Relaxed crystal structures

Ti2VO4 (P4322), relaxed in r2SCAN+U:
{"group": "P4_322", "cell": {"a": 5.979, "c": 8.866}, "sites": [["V", "4a", 0, 0.2488, 0], ["Ti", "4b", 0.5, 0.2474, 0], ["Ti", "4c", 0.2487, 0.2487, 0.625], ["O", "8d", -0.0057, 0.2574, 0.7595], ["O", "8d", 0.5051, 0.2581, 0.7633]]}

ScTiVO4 (P4322), relaxed in r2SCAN+U:
{"group": "P4_322", "cell": {"a": 6.051, "c": 8.91}, "sites": [["V", "4a", 0, 0.2416, 0], ["Sc", "4b", 0.5, 0.2388, 0], ["Ti", "4c", 0.252, 0.252, 0.625], ["O", "8d", 0.0026, 0.2515, 0.7607], ["O", "8d", 0.5099, 0.2524, 0.7627]]}
